Relaxed structures: P-43m Cu3TaSe4(110) on Fm-3m K2Te(110)

1 cell of Cu3TaSe4(110) on 1 of K2Te(110), with [001] along [1-10]; the film is strained by +2.3% and +2.3% in the plane and −1.5% along its normal. The learned potential PET-MAD placed the film on the substrate, for up to three pairs of terminations. DFT then relaxed up to 6 Å on each side of the interface, with the rest of the substrate held and the rest of the film rigid, and the same atoms of each slab alone.

The interface (15 Cu, 14 K, 20 Se, 5 Ta and 7 Te atoms), relaxed in r2SCAN+rVV10:
61
Lattice="5.7496 0 0 0 8.1311 0 0 0 51.2" pbc="T T F"
K 2.869 1.867 6.609
K 2.871 6.262 6.605
Te 5.744 8.13 6.675
Te 2.869 4.066 9.346
K 5.747 2.044 9.441
K 5.747 6.087 9.443
Te 0 0 12.269
K 2.875 2.033 12.269
K 2.875 6.098 12.269
K 0 2.033 15.143
Te 2.875 4.066 15.143
K 0 6.098 15.143
Te 0 0 18.018
K 2.875 2.033 18.018
K 2.875 6.098 18.018
K 0.014 6 20.802
K 5.749 2.047 20.856
Te 2.89 4.037 20.881
K 2.787 1.753 23.501
Te 5.742 7.919 23.557
K 2.922 5.929 23.901
Se 0.667 3.702 25.032
Cu 5.396 1.564 25.245
Se 3.651 1.598 26.922
Cu 2.144 3.6 27.018
Ta 4.997 3.654 26.993
Se 3.552 5.589 27.066
Cu 5.044 1.579 28.931
Se 0.691 7.683 28.917
Se 0.674 3.604 28.978
Cu 5.053 5.649 28.968
Se 3.584 1.546 30.904
Se 3.593 5.705 30.902
Cu 2.14 7.689 30.903
Ta 5.012 7.694 30.903
Se 0.694 3.628 32.834
Cu 5.05 1.596 32.858
Cu 5.048 5.661 32.862
Se 0.693 7.693 32.886
Se 3.593 1.64 34.816
Cu 2.14 3.624 34.818
Ta 5.012 3.628 34.818
Se 3.584 5.612 34.819
Se 0.694 7.694 36.749
Cu 5.048 1.595 36.777
Se 0.693 3.627 36.801
Cu 5.05 5.661 36.773
Se 3.584 1.546 38.734
Se 3.593 5.705 38.731
Cu 2.14 7.689 38.733
Ta 5.012 7.694 38.732
Cu 5.097 1.621 40.649
Se 0.667 3.671 40.672
Cu 4.987 5.689 40.717
Se 0.691 7.692 40.715
Se 3.584 1.588 42.551
Cu 2.154 3.602 42.606
Ta 5.019 3.638 42.681
Se 3.588 5.573 42.701
Cu 5.262 1.524 44.157
Se 0.78 3.394 44.616

The strained slab of P-43m Cu3TaSe4(110) alone (15 Cu, 20 Se and 5 Ta atoms), relaxed in r2SCAN+rVV10:
40
Lattice="5.7496 0 0 0 8.1311 0 0 0 33.6" pbc="T T F"
Se 0.753 3.438 7.001
Cu 5.21 1.565 7.405
Se 3.597 5.553 8.909
Cu 2.15 3.583 9.001
Ta 5.024 3.615 8.964
Se 3.578 1.567 9.055
Cu 4.994 5.66 10.895
Se 0.681 7.682 10.902
Cu 5.078 1.617 10.96
Se 0.684 3.652 10.968
Se 3.576 1.535 12.886
Se 3.585 5.694 12.884
Cu 2.132 7.678 12.885
Ta 5.005 7.682 12.885
Cu 5.042 1.585 14.84
Se 0.686 3.617 14.816
Cu 5.04 5.65 14.844
Se 0.685 7.682 14.868
Se 3.585 1.629 16.798
Cu 2.132 3.612 16.8
Ta 5.005 3.617 16.8
Se 3.576 5.6 16.801
Se 0.686 7.683 18.731
Cu 5.04 1.584 18.759
Se 0.685 3.616 18.783
Cu 5.042 5.65 18.755
Se 3.576 1.535 20.716
Se 3.585 5.694 20.713
Cu 2.132 7.678 20.715
Ta 5.005 7.682 20.714
Cu 5.089 1.61 22.631
Se 0.66 3.66 22.654
Cu 4.98 5.678 22.698
Se 0.683 7.681 22.697
Se 3.576 1.577 24.533
Cu 2.146 3.591 24.587
Ta 5.011 3.627 24.663
Se 3.581 5.562 24.683
Cu 5.254 1.513 26.139
Se 0.772 3.383 26.598
